Relaxed structures: Pn-3m Cu2O(111) on P63/mmc MoTe2(0001)

1 cell of Cu2O(111) on 3 of MoTe2(0001), with [1-10] along [1-100]; the film is strained by +2.4% and +2.4% in the plane and −4.1% along its normal. The learned potential PET-MAD placed the film on the substrate, for up to three pairs of terminations. DFT then relaxed up to 6 Å on each side of the interface, with the rest of the substrate held and the rest of the film rigid, and the same atoms of each slab alone.

The interface (36 Cu, 12 Mo, 18 O and 24 Te atoms), relaxed in r2SCAN+rVV10:
90
Lattice="0 6.1415 0 -5.3187 -3.0708 0 0 0 60.48" pbc="T T F"
Te -3.551 -2.047 6.898
Te -1.778 1.024 6.898
Te -0.005 4.094 6.898
Mo -1.78 -1.023 8.688
Mo -3.553 2.048 8.688
Mo -0.007 2.048 8.688
Te -3.552 -2.047 10.482
Te -1.779 1.024 10.482
Te -0.006 4.094 10.482
Te -1.773 -1.024 13.959
Te -3.546 2.047 13.959
Te 0 2.047 13.959
Mo -3.546 -2.047 15.755
Mo -1.773 1.024 15.755
Mo 0 4.094 15.755
Te -1.773 -1.024 17.55
Te -3.546 2.047 17.55
Te 0 2.047 17.55
Te -3.546 -2.047 21.079
Te -1.773 1.024 21.079
Te 0 4.094 21.079
Mo -1.773 -1.024 22.874
Mo -3.546 2.047 22.874
Mo 0 2.047 22.874
Te -3.546 -2.047 24.67
Te -1.773 1.024 24.67
Te 0 4.094 24.67
Te -3.594 1.937 28.149
Te -1.821 5.027 28.124
Te -0.051 1.933 28.164
Mo -3.553 3.981 29.929
Mo -0.069 4.008 29.926
Mo -1.846 0.898 29.953
Te -0.014 1.928 31.663
Te -3.649 1.941 31.759
Te -1.81 5.007 31.76
O -1.371 2.059 34.127
Cu -4.32 2.026 34.246
Cu -4.939 -1.016 34.643
Cu -2.228 0.553 34.641
Cu -2.244 3.547 34.645
O -3.127 -1.017 34.957
O -4.926 2.028 36.069
Cu -0.463 0.48 36.721
Cu -0.472 3.579 36.724
Cu -3.145 -1.048 36.79
Cu -3.177 2.032 36.762
O -1.37 2.024 37.273
O -3.147 -1.066 38.615
Cu -4.033 0.47 39.089
Cu -1.373 2.004 39.089
Cu -4.034 3.539 39.088
Cu -1.374 5.075 39.088
O -4.92 2.005 39.604
O -1.374 2.005 40.923
Cu -4.92 -1.066 41.435
Cu -2.261 0.469 41.435
Cu -4.919 2.004 41.437
Cu -2.26 3.541 41.436
O -3.147 -1.065 41.951
O -4.92 2.005 43.27
Cu -3.146 -1.067 43.784
Cu -0.487 0.47 43.784
Cu -3.147 2.004 43.782
Cu -0.488 3.539 43.783
O -1.374 2.005 44.298
O -3.147 -1.066 45.617
Cu -4.033 0.47 46.131
Cu -1.373 2.004 46.131
Cu -4.034 3.539 46.13
Cu -1.374 5.075 46.129
O -4.92 2.005 46.646
O -1.374 2.005 47.964
Cu -4.92 -1.066 48.477
Cu -2.261 0.469 48.477
Cu -4.919 2.004 48.478
Cu -2.26 3.541 48.478
O -3.147 -1.065 48.993
O -4.947 1.998 50.285
Cu -0.47 0.528 50.667
Cu -3.161 2.014 50.737
Cu -3.267 -1.281 50.829
Cu -0.526 3.538 50.8
O -1.405 2.009 51.283
O -3.407 -1.492 52.676
Cu -1.804 0.897 52.777
Cu -4.216 0.151 53.019
Cu -4.39 3.117 53.055
Cu -1.589 4.667 53.064
O -5.178 1.577 53.599

The strained slab of Pn-3m Cu2O(111) alone (36 Cu and 18 O atoms), relaxed in r2SCAN+rVV10:
54
Lattice="0 6.1415 0 -5.3187 -3.0708 0 0 0 33.6" pbc="T T F"
O -1.12 1.506 6.954
Cu -4.723 -1.438 7.536
Cu -2.007 0.023 7.482
Cu -2.063 2.95 7.526
O -2.897 -1.557 7.874
Cu -4.14 0.996 7.859
O -4.939 1.961 9.282
Cu -3.042 -1.296 9.722
Cu -0.494 0.406 9.82
Cu -3.193 2.019 9.931
Cu -0.49 3.509 9.85
O -1.377 1.953 10.298
O -3.159 -1.093 11.561
Cu -4.043 0.439 12.111
Cu -1.383 1.973 12.111
Cu -4.044 3.508 12.11
Cu -1.384 5.044 12.109
O -4.93 1.974 12.626
O -1.385 1.974 13.944
Cu -4.93 -1.098 14.457
Cu -2.271 0.437 14.457
Cu -4.929 1.973 14.459
Cu -2.27 3.509 14.458
O -3.158 -1.097 14.973
O -4.93 1.974 16.292
Cu -3.156 -1.098 16.806
Cu -0.497 0.439 16.805
Cu -3.157 1.973 16.804
Cu -0.498 3.508 16.805
O -1.385 1.974 17.32
O -3.157 -1.097 18.639
Cu -4.043 0.439 19.153
Cu -1.383 1.973 19.153
Cu -4.044 3.508 19.152
Cu -1.384 5.044 19.151
O -4.93 1.974 19.667
O -1.385 1.974 20.986
Cu -4.93 -1.098 21.498
Cu -2.271 0.437 21.499
Cu -4.929 1.973 21.5
Cu -2.27 3.509 21.5
O -3.158 -1.097 22.015
O -4.957 1.966 23.307
Cu -0.48 0.497 23.689
Cu -3.171 1.983 23.759
Cu -0.536 3.507 23.822
Cu -3.277 -1.312 23.851
O -1.415 1.978 24.305
O -3.417 -1.523 25.698
Cu -1.814 0.866 25.799
Cu -4.226 0.12 26.04
Cu -4.4 3.085 26.076
Cu -1.599 4.636 26.085
O -5.189 1.546 26.62
